Relaxed surfaces of Sr2Ga6O11 (Pnnm)

Miller indices refer to the conventional cell with roughly a = 5.1 Å, b = 22.3 Å, c = 8.7 Å. A slab's termination, or an adsorbate's site, needn't be the most stable one. Unless it was free, the lattice is the bulk crystal's, which may come from another functional.

A (010) slab (24 Ga, 44 O and 8 Sr atoms), relaxed in r2SCAN with the first 46 atoms held:
76
Lattice="5.0892 0 0 0 8.7145 0 0 0 36.3259" pbc="T T F"
O 4.227 4.357 12.209
O 4.369 1.423 12.316
O 1.639 2.998 12.274
O 1.639 5.716 12.274
O 4.369 7.291 12.316
O 1.65 0 12.367
Ga 2.6 1.554 12.818
Ga 2.6 7.161 12.818
Sr 0.616 4.357 14.263
Sr 0.253 0 14.576
O 2.427 1.482 14.634
O 2.427 7.232 14.634
O 2.736 4.357 15.71
O 4.973 2.321 15.796
O 4.973 6.394 15.796
Ga 3.145 2.555 15.907
Ga 3.145 6.16 15.907
Ga 0.6 1.803 17.428
Ga 0.6 6.912 17.428
O 2.428 2.036 17.539
O 2.428 6.678 17.539
O 0.192 0 17.625
O 4.972 2.875 18.701
O 4.972 5.839 18.701
Sr 2.797 4.357 18.759
Sr 3.161 0 19.072
Ga 0.055 2.803 20.517
Ga 0.055 5.911 20.517
O 1.825 2.934 21.019
O 4.195 4.357 20.968
O 1.825 5.781 21.019
O 1.683 0 21.126
O 4.184 1.359 21.061
O 4.184 7.356 21.061
Ga 0 0 22.168
Ga 2.545 1.454 22.168
Ga 2.545 4.357 22.168
Ga 2.545 7.261 22.168
O 3.406 0 23.21
O 0.906 1.359 23.275
O 3.264 2.934 23.317
O 3.264 5.781 23.317
O 0.906 7.356 23.275
O 0.894 4.357 23.368
Ga 5.034 2.803 23.82
Ga 5.034 5.911 23.82
O 3.071 1.854 7.681
O 3.071 6.861 7.681
Sr 4.663 0 7.83
Sr 3.996 4.357 8.255
Ga 2.505 1.592 9.394
Ga 2.505 7.123 9.394
O 3.398 0 9.938
O 0.727 1.423 9.954
O 0.727 7.292 9.954
O 0.823 4.357 10.085
O 3.403 2.994 10.164
O 3.403 5.721 10.164
Ga 0.011 0 11.145
Ga 0 2.901 11.161
Ga 2.528 4.357 11.234
Ga 0 5.814 11.161
Sr 1.862 0 25.192
Sr 2.646 4.357 25.48
O 4.954 2.91 25.668
O 4.954 5.805 25.668
O 4.545 0 26.109
O 2.427 1.905 26.748
O 2.427 6.809 26.748
Ga 4.245 1.643 26.832
Ga 4.245 7.071 26.832
Ga 1.39 2.737 27.969
Ga 1.39 5.978 27.969
O 2.11 4.357 28.063
O 4.969 2.019 28.467
O 4.969 6.695 28.467

A (010) slab (24 Ga, 44 O and 8 Sr atoms), relaxed in r2SCAN:
76
Lattice="5.0892 0 0 0 8.7145 0 0 0 35.8817" pbc="T T F"
O 0.033 2.343 7.924
O 0.033 6.372 7.924
Ga 1.728 2.678 8.034
O 2.391 4.357 7.983
Ga 1.728 6.037 8.034
Sr 4.772 0 8.875
O 2.657 1.464 8.955
O 2.657 7.25 8.955
Sr 4.419 4.357 9.354
Ga 2.517 1.536 10.799
Ga 2.517 7.178 10.799
O 3.484 0 11.208
O 0.755 1.427 11.306
O 3.461 2.991 11.335
O 3.461 5.723 11.335
O 0.755 7.287 11.306
O 0.888 4.357 11.39
Ga 0.031 0 12.428
Ga 0.026 2.902 12.434
Ga 2.563 4.357 12.447
Ga 0.026 5.812 12.434
O 4.252 4.357 13.472
O 1.68 0 13.636
O 4.39 1.422 13.58
O 1.659 3.002 13.554
O 1.659 5.713 13.554
O 4.39 7.293 13.58
Ga 2.624 1.556 14.092
Ga 2.624 7.159 14.092
Sr 0.635 4.357 15.536
Sr 0.276 0 15.843
O 2.452 1.48 15.907
O 2.452 7.234 15.907
O 2.767 4.357 16.968
O 4.997 2.317 17.07
O 4.997 6.398 17.07
Ga 3.169 2.555 17.179
Ga 3.169 6.16 17.179
Ga 0.624 1.802 18.702
Ga 0.624 6.912 18.702
O 2.453 2.041 18.812
O 2.453 6.674 18.812
O 0.223 0 18.913
O 4.997 2.877 19.975
Sr 2.82 4.357 20.039
O 4.997 5.838 19.975
Sr 3.18 0 20.345
Ga 0.079 2.801 21.789
Ga 0.079 5.913 21.789
O 4.224 4.357 22.245
O 4.204 1.356 22.327
O 1.845 2.936 22.302
O 1.845 5.779 22.302
O 4.204 7.359 22.327
O 1.707 0 22.41
Ga 0.019 0 23.434
Ga 2.57 1.455 23.448
Ga 2.57 7.259 23.448
Ga 2.576 4.357 23.454
O 3.433 0 24.492
O 0.916 1.366 24.546
O 0.916 7.348 24.546
O 3.3 2.93 24.576
O 3.3 5.784 24.576
O 0.939 4.357 24.674
Ga 5.061 2.821 25.083
Ga 5.061 5.894 25.083
Sr 1.874 0 26.528
O 0.112 2.893 26.926
O 0.112 5.821 26.926
Sr 2.227 4.357 27.006
Ga 4.272 1.679 27.848
Ga 4.272 7.035 27.848
O 4.935 0 27.899
O 2.578 2.014 27.957
O 2.578 6.7 27.957

A (001) slab (48 Ga, 88 O and 16 Sr atoms), relaxed in r2SCAN with the first 76 atoms held:
152
Lattice="5.0892 0 0 0 22.0027 0 0 0 31.4702" pbc="T T F"
Ga 2.545 0 12.057
O 0.862 1.042 12.057
Sr 4.473 3.096 12.057
O 2.353 4.544 12.057
Sr 2.292 7.592 12.057
O 0.894 9.801 12.057
Ga 2.545 11.001 12.057
O 4.195 12.201 12.057
Sr 2.797 14.411 12.057
O 2.736 17.459 12.057
Sr 0.616 18.906 12.057
O 4.227 20.961 12.057
O 3.45 1.107 13.416
O 1.639 20.896 13.416
Ga 0 0 13.511
O 0.118 7.535 13.539
O 3.264 9.852 13.481
O 1.825 12.15 13.481
O 4.972 14.468 13.539
Ga 5.034 9.35 13.611
Ga 0.055 12.653 13.611
Ga 1.945 4.74 13.86
Ga 3.145 17.263 13.86
O 0.116 4.629 14.094
O 4.973 17.373 14.094
O 2.661 6.372 14.378
O 2.428 15.631 14.378
Ga 4.489 6.261 14.612
Ga 0.6 15.742 14.612
Ga 2.489 1.652 14.861
O 2.662 3.467 14.932
O 2.427 18.536 14.932
Ga 2.6 20.351 14.861
O 0.72 1.149 14.991
Ga 2.545 11.001 14.961
O 4.369 20.854 14.991
O 0.906 9.894 15.056
O 4.184 12.108 15.056
Ga 0 0 16.414
O 3.439 1.2 16.414
Sr 4.836 3.409 16.414
O 4.897 6.458 16.414
Sr 1.929 7.905 16.414
O 3.406 9.959 16.414
Ga 0 11.001 16.414
O 1.683 12.043 16.414
Sr 3.161 14.098 16.414
O 0.192 15.545 16.414
Sr 0.253 18.593 16.414
O 1.65 20.803 16.414
O 0.72 1.149 17.838
O 0.906 9.894 17.773
O 4.184 12.108 17.773
O 4.369 20.854 17.838
O 2.662 3.467 17.897
Ga 2.545 11.001 17.868
O 2.427 18.536 17.897
Ga 2.489 1.652 17.968
Ga 2.6 20.351 17.968
Ga 4.489 6.261 18.217
Ga 0.6 15.742 18.217
O 2.661 6.372 18.451
O 2.428 15.631 18.451
O 0.116 4.629 18.735
O 4.973 17.373 18.735
Ga 1.945 4.74 18.969
Ga 3.145 17.263 18.969
Ga 5.034 9.35 19.218
Ga 0.055 12.653 19.218
Ga 0 0 19.318
O 0.118 7.535 19.29
O 3.264 9.852 19.348
O 1.825 12.15 19.348
O 4.972 14.468 19.29
O 3.45 1.107 19.413
O 1.639 20.896 19.413
O 3.797 1.29 7.5
O 1.293 20.712 7.5
O 3.584 9.969 7.648
O 1.505 12.034 7.648
O 0.134 6.101 7.773
O 4.955 15.902 7.773
Ga 0 0 7.867
Ga 0 11.001 7.853
Sr 5.085 3.52 7.955
Sr 0.004 18.482 7.955
Sr 1.961 7.77 8.073
Sr 3.129 14.232 8.073
O 2.643 3.492 8.941
O 2.446 18.51 8.941
O 0.918 1.159 9.044
Ga 2.713 1.617 9.012
O 0.966 9.832 9.006
Ga 2.545 11.001 8.982
O 4.123 12.171 9.006
Ga 2.376 20.386 9.012
O 4.171 20.844 9.044
Ga 4.649 6.182 9.496
Ga 0.44 15.821 9.496
O 2.828 6.298 9.802
O 2.261 15.705 9.802
O 0.195 4.544 10.159
O 4.895 17.458 10.159
Ga 2.049 4.665 10.266
Ga 3.04 17.338 10.266
O 0.338 7.559 10.404
O 4.751 14.444 10.404
Ga 5.057 9.347 10.509
Ga 0.032 12.655 10.509
O 3.508 1.131 10.597
O 3.293 9.864 10.566
O 1.796 12.139 10.566
O 1.581 20.871 10.597
Ga 0 0 10.665
O 2.471 4.575 20.706
O 2.618 17.428 20.706
Ga 2.545 0 20.785
O 0.873 1.037 20.753
Sr 2.326 7.663 20.776
O 0.921 9.831 20.76
Ga 2.545 11.001 20.753
O 4.168 12.171 20.76
Sr 2.763 14.339 20.776
O 4.216 20.965 20.753
Sr 4.49 3.028 20.977
Sr 0.599 18.975 20.977
O 3.371 9.833 22.145
O 1.718 12.169 22.145
O 3.449 1.064 22.153
O 1.64 20.938 22.153
O 0.304 7.688 22.286
O 4.785 14.314 22.286
Ga 0 0 22.436
Ga 2.081 4.775 22.524
Ga 0.1 9.49 22.475
Ga 4.99 12.513 22.475
Ga 3.008 17.228 22.524
O 0.275 4.734 22.622
O 4.814 17.269 22.622
Ga 4.564 6.274 22.902
O 2.807 6.417 22.92
O 2.282 15.586 22.92
Ga 0.525 15.729 22.902
Ga 2.294 1.845 23.31
Ga 2.795 20.158 23.31
O 2.954 3.481 23.391
O 2.135 18.522 23.391
Ga 2.545 11.001 23.48
O 0.711 1.242 23.666
O 4.379 20.761 23.666
O 1.077 10.065 23.888
O 4.012 11.938 23.888

A (011) slab (48 Ga, 88 O and 16 Sr atoms), relaxed in r2SCAN with the first 68 atoms held:
152
Lattice="5.0892 0 0 0 23.6656 0 0 0 31.2491" pbc="T T F"
O 1.683 11.197 12.268
O 0.862 23.03 12.268
O 2.661 5.174 12.463
O 4.973 17.007 12.463
Ga 1.945 3.466 12.582
Ga 0.6 15.299 12.582
Ga 4.489 5.157 12.721
Ga 0 10.228 12.651
Ga 3.145 16.99 12.721
Ga 2.545 22.061 12.651
O 0.116 3.45 12.84
O 2.428 15.282 12.84
O 3.406 9.26 13.035
O 4.227 21.092 13.035
O 4.184 11.758 13.507
O 3.45 23.591 13.507
Sr 1.929 7.35 13.792
Sr 0.616 19.182 13.792
O 2.662 2.677 14.048
Ga 2.545 10.764 14.003
O 4.972 14.51 14.048
Ga 0 22.596 14.003
O 4.897 6.004 14.324
O 0.906 9.699 14.322
O 2.736 17.837 14.324
O 1.639 21.532 14.322
Ga 2.489 0.963 14.65
Ga 0.055 12.796 14.65
O 0.72 0.544 14.956
O 1.825 12.377 14.956
Sr 4.836 3.17 15.447
Sr 2.797 15.003 15.447
O 3.264 10.24 15.802
O 4.369 22.073 15.802
Ga 5.034 9.725 15.866
Ga 2.6 21.558 15.866
Ga 4.489 6.485 16.073
Ga 3.145 18.318 16.073
O 2.661 6.674 16.249
O 4.973 18.507 16.249
O 3.439 1.116 16.261
O 4.195 12.949 16.261
O 0.118 8.064 16.601
O 2.427 19.897 16.601
Ga 0 0 16.702
Ga 2.545 11.833 16.702
O 2.662 3.769 16.804
O 4.972 15.602 16.804
O 0.894 10.717 17.144
O 1.65 22.55 17.144
O 0.116 5.159 17.156
O 2.428 16.992 17.156
Ga 1.945 5.348 17.332
Ga 0.6 17.181 17.332
Ga 2.489 2.108 17.539
Ga 0.055 13.94 17.539
O 0.72 1.592 17.603
O 1.825 13.425 17.603
Sr 2.292 8.663 17.958
Sr 0.253 20.496 17.958
O 3.264 11.289 18.449
O 4.369 23.121 18.449
Ga 5.034 10.869 18.755
Ga 2.6 22.702 18.755
O 3.45 2.133 19.083
O 2.353 5.829 19.08
O 4.184 13.966 19.083
O 0.192 17.662 19.08
O 0.304 5.269 7.828
O 2.996 7.106 7.768
O 2.24 17.102 7.828
O 4.637 18.939 7.768
Ga 4.752 6.98 7.884
Ga 2.882 18.813 7.884
O 4.191 9.524 8.098
O 3.443 21.357 8.098
Ga 4.588 3.747 8.242
Ga 3.046 15.58 8.242
O 2.827 3.684 8.396
O 4.807 15.517 8.396
Ga 2.63 8.726 8.689
Ga 5.004 20.559 8.689
O 2.876 0.644 8.997
O 4.758 12.477 8.997
O 0.289 2.441 9.13
O 0.824 7.621 9.115
O 2.255 14.273 9.13
O 1.721 19.454 9.115
Ga 5.023 10.696 9.226
Ga 2.611 22.529 9.226
Ga 2.098 2.219 9.268
Ga 0.446 14.052 9.268
O 1.722 10.157 9.528
O 0.823 21.99 9.528
Sr 2.164 5.622 9.818
Sr 0.381 17.454 9.818
O 3.189 8.01 10.452
O 4.445 19.843 10.452
Ga 4.974 7.727 10.742
Ga 2.66 19.56 10.742
O 4.193 10.606 10.942
O 3.44 22.439 10.942
O 2.42 2.564 11.077
O 0.125 14.397 11.077
Sr 4.46 1.129 11.162
O 0.047 5.939 11.203
Sr 3.174 12.962 11.162
O 2.498 17.772 11.203
Ga 2.505 9.693 11.293
Ga 0.039 21.526 11.293
O 0.907 8.645 11.915
O 1.638 20.478 11.915
Ga 5.038 0.997 19.335
Ga 2.596 12.83 19.335
Sr 4.465 4.437 19.393
Sr 3.169 16.27 19.393
O 0.253 9.304 19.604
O 2.291 21.137 19.604
O 1.661 0.213 19.849
O 0.884 12.045 19.849
O 2.694 8.368 20.546
O 4.94 20.2 20.546
Ga 1.912 6.704 20.618
Ga 0.633 18.537 20.618
O 1.152 3.047 20.655
O 0.062 6.529 20.698
O 1.392 14.88 20.655
O 2.483 18.362 20.698
Ga 2.612 1.576 20.899
Ga 4.503 8.311 20.888
Ga 5.022 13.409 20.899
Ga 3.131 20.144 20.888
O 4.335 0.719 21.117
O 3.299 12.552 21.117
O 3.585 3.122 21.754
Sr 1.574 10.535 21.786
O 4.049 14.955 21.754
Sr 0.97 22.368 21.786
Ga 2.064 4.034 22.125
Ga 0.481 15.867 22.125
Ga 0.143 2.231 22.163
O 2.465 5.844 22.185
Ga 2.402 14.064 22.163
O 0.08 17.677 22.185
O 1.581 1.064 22.454
O 0.963 12.897 22.454
O 5.087 8.671 22.559
O 2.547 20.504 22.559
Sr 4.863 6.17 23.08
Sr 2.771 18.003 23.08
O 0.665 3.804 23.248
O 1.879 15.637 23.248

A (031) slab (48 Ga, 88 O and 16 Sr atoms), relaxed in r2SCAN with the first 60 atoms held:
152
Lattice="5.0892 0 0 0 34.1701 0 0 0 26.0085" pbc="T T F"
O 0.192 10.01 10.943
O 2.353 27.095 10.943
O 4.973 12.963 11.038
O 2.661 30.048 11.038
Sr 0.616 15.508 11.177
Sr 1.929 32.593 11.177
Ga 3.145 13.07 11.273
Ga 4.489 30.155 11.273
Ga 0.055 6.003 11.35
Ga 2.489 23.088 11.35
O 3.264 1.921 11.576
Ga 2.545 3.75 11.613
O 4.369 19.006 11.576
Ga 0 20.835 11.613
O 1.825 5.579 11.651
O 0.72 22.664 11.651
Ga 5.034 1.498 11.876
Ga 2.6 18.583 11.876
Ga 0.6 11.515 11.953
Ga 1.945 28.601 11.953
Sr 3.161 9.078 12.05
Sr 4.473 26.163 12.05
O 2.428 11.623 12.188
O 0.116 28.708 12.188
O 2.736 14.576 12.284
O 4.897 31.661 12.284
O 0.894 2.978 12.531
O 1.65 20.063 12.531
O 4.184 6.757 12.697
O 3.45 23.842 12.697
O 0.118 0.384 13.311
O 2.427 17.469 13.311
O 3.264 4.099 13.409
O 4.369 21.185 13.409
Ga 2.545 5.972 13.483
Ga 0 23.057 13.483
O 1.683 7.755 13.622
O 4.972 11.516 13.618
Ga 3.145 15.829 13.595
O 0.862 24.84 13.622
O 2.662 28.601 13.618
Ga 4.489 32.914 13.595
O 4.973 16.079 13.661
O 2.661 33.164 13.661
Ga 5.034 3.876 13.877
Ga 2.6 20.961 13.877
Sr 2.292 1.555 14.222
Sr 0.253 18.64 14.222
O 0.906 5.332 14.391
Ga 0 7.084 14.419
O 4.184 8.836 14.447
O 1.639 22.417 14.391
Ga 2.545 24.169 14.419
O 3.45 25.921 14.447
Sr 2.797 12.613 14.616
Sr 4.836 29.698 14.616
Ga 0.055 10.292 14.961
Ga 2.489 27.377 14.961
O 2.428 15.174 15.177
O 0.116 32.259 15.177
O 4.703 14.529 7.618
O 2.93 31.615 7.618
O 2.079 15.979 7.829
O 0.466 33.064 7.829
Ga 0.246 16.243 7.903
Ga 2.298 33.328 7.903
O 4.928 5.047 7.991
O 2.706 22.132 7.991
O 1.857 0.955 8.055
O 5.006 9.698 8.123
O 2.791 11.6 8.126
O 0.687 18.04 8.055
O 2.628 26.783 8.123
O 4.843 28.685 8.126
Ga 3.243 9.943 8.396
Ga 4.391 27.028 8.396
Sr 0.489 12.22 8.498
Sr 2.056 29.305 8.498
Ga 3.203 14.769 8.634
Ga 4.431 31.854 8.634
Ga 0.085 0.521 8.808
Ga 2.459 17.606 8.808
O 4.245 2.083 8.879
Sr 2.922 5.98 8.92
O 3.389 19.168 8.879
Sr 4.712 23.065 8.92
Ga 0.028 3.768 9.169
Ga 2.517 20.853 9.169
O 2.42 8.631 9.327
O 0.125 25.716 9.327
O 4.075 16.39 9.397
O 3.559 33.475 9.397
Ga 0.587 8.805 9.591
Ga 1.958 25.89 9.591
Ga 2.553 1.719 9.689
Ga 5.081 18.804 9.689
O 1.777 3.404 9.787
O 2.254 13.769 9.759
O 0.768 20.489 9.787
O 0.29 30.854 9.759
O 4.924 7.224 9.987
O 2.71 24.309 9.987
O 0.953 0.646 10.494
O 1.592 17.731 10.494
O 4.183 4.507 10.677
O 3.451 21.592 10.677
O 5.087 2.505 15.1
O 2.547 19.59 15.1
O 3.399 6.435 15.188
O 4.235 23.52 15.188
O 1.855 10.064 15.332
Ga 0.57 15.336 15.251
O 0.69 27.149 15.332
Ga 1.975 32.421 15.251
Ga 2.581 8.192 15.405
Ga 5.053 25.277 15.405
O 4.92 13.715 15.502
O 2.713 30.801 15.502
O 0.93 7.498 16.247
O 1.614 24.583 16.247
O 4.329 11.183 16.398
O 3.304 28.268 16.398
O 0.114 16.578 16.546
O 2.431 33.663 16.546
O 2.6 2.432 16.68
O 5.034 19.517 16.68
Sr 1.965 5.033 16.826
Sr 0.58 22.118 16.826
Ga 4.477 2.701 16.879
Ga 3.156 19.786 16.879
O 2.059 12.38 16.989
O 0.486 29.465 16.989
Ga 2.534 10.544 17.121
Ga 0.233 12.692 17.093
Ga 0.011 27.629 17.121
Ga 2.311 29.777 17.093
Ga 1.696 0.974 17.218
O 3.428 8.754 17.15
Ga 0.849 18.059 17.218
O 4.205 25.839 17.15
O 4.743 4.372 17.401
Ga 0.131 8.727 17.365
O 2.891 21.457 17.401
Ga 2.414 25.812 17.365
Sr 3.045 14.892 17.646
Sr 4.588 31.977 17.646
O 0.022 1.127 17.734
O 2.523 18.212 17.734
O 1.148 9.898 18.199
O 1.397 26.983 18.199
O 4.901 13.84 18.367
O 2.733 30.925 18.367
